Relaxed surfaces of Ta2O5 (Pmmn)

Miller indices refer to the conventional cell with roughly a = 3.8 Å, b = 13.0 Å, c = 3.9 Å. A slab's termination, or an adsorbate's site, needn't be the most stable one. Unless it was free, the lattice is the bulk crystal's, which may come from another functional.

A (010) slab (10 O and 4 Ta atoms), relaxed in RPBE:
14
Lattice="3.8828 0 0 0 3.9498 0 0 0 26.3534" pbc="T T F"
O 0.971 0.096 7.624
O 2.912 2.055 7.633
Ta 2.912 3.912 7.989
O 2.912 3.931 9.888
O 2.912 1.941 11.817
Ta 2.912 3.788 11.803
O 0.971 3.937 12.33
O 2.912 0.013 14.023
O 0.971 2.009 14.537
Ta 0.971 0.162 14.55
O 0.971 0.018 16.466
Ta 0.971 0.038 18.365
O 0.971 1.895 18.721
O 2.912 3.854 18.73

A (010) slab with H added as an adsorbate (1 H, 20 O and 8 Ta atoms, net moment 0.4 μB), relaxed in RPBE with the first 20 atoms held:
29
Lattice="3.8828 3.9498 0 -3.8828 3.9498 0 0 0 26.3534" pbc="T T F"
O -0.971 2.055 6.383
O -2.912 4.045 6.374
O 0.971 4.045 6.374
O -0.971 6.005 6.383
Ta -0.971 3.912 6.739
Ta 2.912 3.912 6.739
O -0.971 3.931 8.638
O 2.912 3.931 8.638
O -0.971 1.941 10.567
Ta -0.971 3.788 10.553
Ta 2.912 3.788 10.553
O -0.971 5.891 10.567
O -2.912 3.937 11.08
O 0.971 3.937 11.08
O -0.971 3.963 12.773
O 2.912 3.963 12.773
O 0.971 2.009 13.287
Ta -2.912 4.112 13.3
Ta 0.971 4.112 13.3
O 0.971 5.959 13.287
O -2.905 3.984 15.301
O 0.979 4.015 15.302
Ta 0.981 3.914 17.139
Ta -2.902 4.085 17.138
O 1.075 2.023 17.49
O -0.993 3.882 17.564
O 2.89 4.112 17.567
O 0.692 5.972 17.765
H -0.267 5.974 17.958

A (010) slab (20 O and 8 Ta atoms), relaxed in RPBE with the first 20 atoms held:
28
Lattice="3.8828 3.9498 0 -3.8828 3.9498 0 0 0 26.3534" pbc="T T F"
O -0.971 2.055 6.383
O -2.912 4.045 6.374
O 0.971 4.045 6.374
O -0.971 6.005 6.383
Ta -0.971 3.912 6.739
Ta 2.912 3.912 6.739
O -0.971 3.931 8.638
O 2.912 3.931 8.638
O -0.971 1.941 10.567
Ta -0.971 3.788 10.553
Ta 2.912 3.788 10.553
O -0.971 5.891 10.567
O -2.912 3.937 11.08
O 0.971 3.937 11.08
O -0.971 3.963 12.773
O 2.912 3.963 12.773
O 0.971 2.009 13.287
Ta -2.912 4.112 13.3
Ta 0.971 4.112 13.3
O 0.971 5.959 13.287
O -2.909 3.968 15.215
O 0.969 3.968 15.215
Ta -2.911 3.985 17.114
Ta 0.971 3.985 17.114
O 0.972 1.889 17.472
O -0.969 3.844 17.478
O 2.914 3.844 17.474
O 0.972 5.838 17.474
